Relaxed crystal structures

YIrSn (P-62m), relaxed in r2SCAN:
{"group": "P-62m", "cell": {"a": 7.426, "c": 3.978}, "sites": [["Y", "3f", 0.4063, 0, 0], ["Ir", "1a", 0, 0, 0], ["Ir", "2d", "1/3", "2/3", 0.5], ["Sn", "3g", 0.7421, 0, 0.5]]}

Pd6Sn2Si (P-62m), relaxed in r2SCAN:
{"group": "P-62m", "cell": {"a": 6.947, "c": 3.464}, "sites": [["Pd", "3f", 0.38, 0, 0], ["Si", "1a", 0, 0, 0], ["Sn", "2d", "1/3", "2/3", 0.5], ["Pd", "3g", 0.7547, 0, 0.5]]}

Pd2Sn (Pnma), no spin, relaxed in r2SCAN:
{"group": "Pnma", "cell": {"a": 5.715, "b": 4.329, "c": 8.156}, "sites": [["Pd", "4c", 0.8283, 0.25, 0.0608], ["Pd", "4c", 0.9533, 0.25, 0.7082], ["Sn", "4c", 0.2947, 0.25, 0.1113]]}

Pt6Sn2Si (P-62m), relaxed in r2SCAN:
{"group": "P-62m", "cell": {"a": 6.894, "c": 3.608}, "sites": [["Pt", "3f", 0.3695, 0, 0], ["Si", "1a", 0, 0, 0], ["Sn", "2d", "1/3", "2/3", 0.5], ["Pt", "3g", 0.7516, 0, 0.5]]}

Pd3Pt3Sn2Si (P-62m), no spin, relaxed in r2SCAN:
{"group": "P-62m", "cell": {"a": 6.905, "c": 3.555}, "sites": [["Pd", "3f", 0.3827, 0, 0], ["Si", "1a", 0, 0, 0], ["Sn", "2d", "1/3", "2/3", 0.5], ["Pt", "3g", 0.7553, 0, 0.5]]}

Pd6Sn2As (P-62m), relaxed in r2SCAN:
{"group": "P-62m", "cell": {"a": 7.057, "c": 3.451}, "sites": [["Pd", "3f", 0.3846, 0, 0], ["As", "1a", 0, 0, 0], ["Sn", "2d", "1/3", "2/3", 0.5], ["Pd", "3g", 0.7399, 0, 0.5]]}

Pd6Sn2Sb (P-62m), relaxed in r2SCAN:
{"group": "P-62m", "cell": {"a": 7.357, "c": 3.294}, "sites": [["Pd", "3f", 0.3761, 0, 0], ["Sb", "1a", 0, 0, 0], ["Sn", "2d", "1/3", "2/3", 0.5], ["Pd", "3g", 0.7115, 0, 0.5]]}

Pd6Sn2Ge (P-62m), no spin, relaxed in r2SCAN:
{"group": "P-62m", "cell": {"a": 7.006, "c": 3.475}, "sites": [["Pd", "3f", 0.3845, 0, 0], ["Ge", "1a", 0, 0, 0], ["Sn", "2d", "1/3", "2/3", 0.5], ["Pd", "3g", 0.7448, 0, 0.5]]}
